Relaxed structures: P4/nmm LaOF(100) on Cc Cu2GeSe3(010)

2 cells of LaOF(100) on 1 of Cu2GeSe3(010), with [01-1] along [100]; the film is strained by −3.2% and −4.8% in the plane and +3.8% along its normal. The learned potential PET-MAD placed the film on the substrate, for up to three pairs of terminations. DFT then relaxed up to 6 Å on each side of the interface, with the rest of the substrate held and the rest of the film rigid, and the same atoms of each slab alone.

The interface (16 Cu, 18 F, 8 Ge, 18 La, 18 O and 24 Se atoms), relaxed in r2SCAN+rVV10:
102
Lattice="6.7544 0 0 2.2289 6.4211 0 0 0 53.76" pbc="T T F"
Se 4.342 0.842 6.549
Se 2.066 3.983 6.644
Ge 4.053 3.005 7.314
Cu 8.474 6.187 7.441
Cu 3.401 0.118 8.643
Cu 7.79 3.293 8.72
Se 1.08 0.874 8.788
Se 5.524 4.112 8.752
Ge 6.646 0.155 10.689
Se 4.372 0.816 10.729
Cu 4.47 3.204 10.715
Se 2.186 4.075 10.713
Cu 3.364 0 12.726
Se 1.094 0.86 12.718
Ge 7.739 3.352 12.742
Se 5.472 4.036 12.716
Cu 6.667 0.034 14.632
Se 4.432 0.865 14.672
Cu 4.404 3.244 14.7
Se 2.169 4.075 14.66
Ge 3.247 0.141 16.59
Se 0.981 0.826 16.616
Cu 7.855 3.211 16.606
Se 5.585 4.07 16.614
Cu 6.741 0 18.617
Se 4.471 0.86 18.609
Ge 4.362 3.352 18.634
Se 2.095 4.036 18.608
Cu 3.29 0.034 20.524
Se 1.054 0.865 20.564
Cu 7.782 3.244 20.591
Se 5.546 4.075 20.551
Ge 6.624 0.141 22.481
Se 4.358 0.826 22.507
Cu 4.478 3.211 22.498
Se 2.208 4.07 22.506
Cu 3.37 0.008 24.523
Se 1.099 0.869 24.485
Ge 7.744 3.358 24.536
Se 5.489 4.046 24.465
Cu 6.616 0.053 26.358
Cu 4.444 3.216 26.424
Se 2.252 4.114 26.427
Se 4.391 0.853 26.518
Se 1.011 0.929 28.261
Se 5.622 4.035 28.318
Ge 5.358 6.357 28.316
Cu 1.188 3.344 28.361
O 3.773 0.406 29.949
O 1.549 3.606 30.32
La 8.231 5.911 30.342
La 3.703 2.804 30.363
F 3.735 5.192 30.747
F 5.856 1.844 30.898
O 2.827 2.064 32.402
La 7.368 2.945 32.437
O 7.274 5.334 32.392
La 5.103 6.161 32.488
F 0.522 0.444 32.599
F 4.985 3.691 32.582
O 1.569 3.631 34.547
O 3.826 0.415 34.568
F 6.132 2.054 34.603
La 3.731 2.753 34.572
F 3.878 5.266 34.593
La 8.221 5.965 34.57
F 0.477 0.442 36.682
O 2.779 2.077 36.68
La 7.384 2.955 36.681
F 4.969 3.652 36.682
O 7.271 5.287 36.68
La 5.121 6.165 36.681
O 3.83 0.424 38.786
F 6.133 2.059 38.789
La 3.716 2.757 38.787
O 1.567 3.635 38.786
F 3.87 5.27 38.789
La 8.208 5.967 38.787
F 0.477 0.442 40.895
O 2.779 2.077 40.894
La 7.384 2.955 40.894
F 4.969 3.652 40.895
O 7.271 5.287 40.894
La 5.121 6.165 40.894
O 3.827 0.414 43.004
F 6.138 2.053 43.007
La 3.72 2.745 42.983
O 1.565 3.625 43.004
F 3.875 5.264 43.007
La 8.211 5.955 42.983
F 0.49 0.446 45.097
O 2.812 2.095 45.125
F 4.981 3.656 45.097
O 7.303 5.306 45.125
La 7.393 2.962 45.163
La 5.13 6.173 45.163
F 6.143 2.055 47.108
La 3.739 2.76 47.122
F 3.88 5.266 47.108
La 8.231 5.97 47.122
O 3.916 0.476 47.204
O 1.653 3.687 47.204

The strained slab of P4/nmm LaOF(100) alone (18 F, 18 La and 18 O atoms), relaxed in r2SCAN+rVV10:
54
Lattice="6.7544 0 0 2.2289 6.4211 0 0 0 30.24" pbc="T T F"
O 3.922 0.475 6.717
O 1.659 3.686 6.717
F 6.14 2.045 6.768
La 3.743 2.754 6.817
F 3.877 5.256 6.767
La 8.234 5.964 6.817
La 7.39 2.955 8.737
La 5.127 6.165 8.737
F 0.49 0.441 8.816
O 2.811 2.089 8.791
F 4.982 3.651 8.816
O 7.303 5.299 8.791
O 3.83 0.41 10.902
F 6.137 2.046 10.903
La 3.729 2.745 10.926
O 1.567 3.62 10.902
F 3.874 5.256 10.903
La 8.221 5.955 10.926
F 0.475 0.433 13.014
O 2.778 2.068 13.013
La 7.382 2.946 13.013
F 4.967 3.644 13.014
O 7.269 5.279 13.013
La 5.12 6.157 13.013
O 3.828 0.415 15.119
F 6.131 2.051 15.121
La 3.714 2.748 15.119
O 1.565 3.626 15.119
F 3.868 5.262 15.121
La 8.206 5.959 15.119
F 0.475 0.433 17.228
O 2.778 2.068 17.226
La 7.382 2.946 17.226
F 4.967 3.644 17.228
O 7.269 5.279 17.226
La 5.12 6.157 17.226
O 3.826 0.406 19.337
F 6.136 2.045 19.34
La 3.718 2.736 19.315
O 1.563 3.617 19.337
F 3.873 5.255 19.34
La 8.21 5.947 19.315
F 0.488 0.437 21.43
F 4.979 3.648 21.43
O 2.81 2.087 21.457
La 7.391 2.954 21.496
O 7.301 5.297 21.457
La 5.128 6.164 21.496
F 6.142 2.047 23.441
F 3.879 5.257 23.441
O 3.915 0.468 23.537
La 3.738 2.751 23.455
O 1.652 3.678 23.537
La 8.229 5.962 23.455
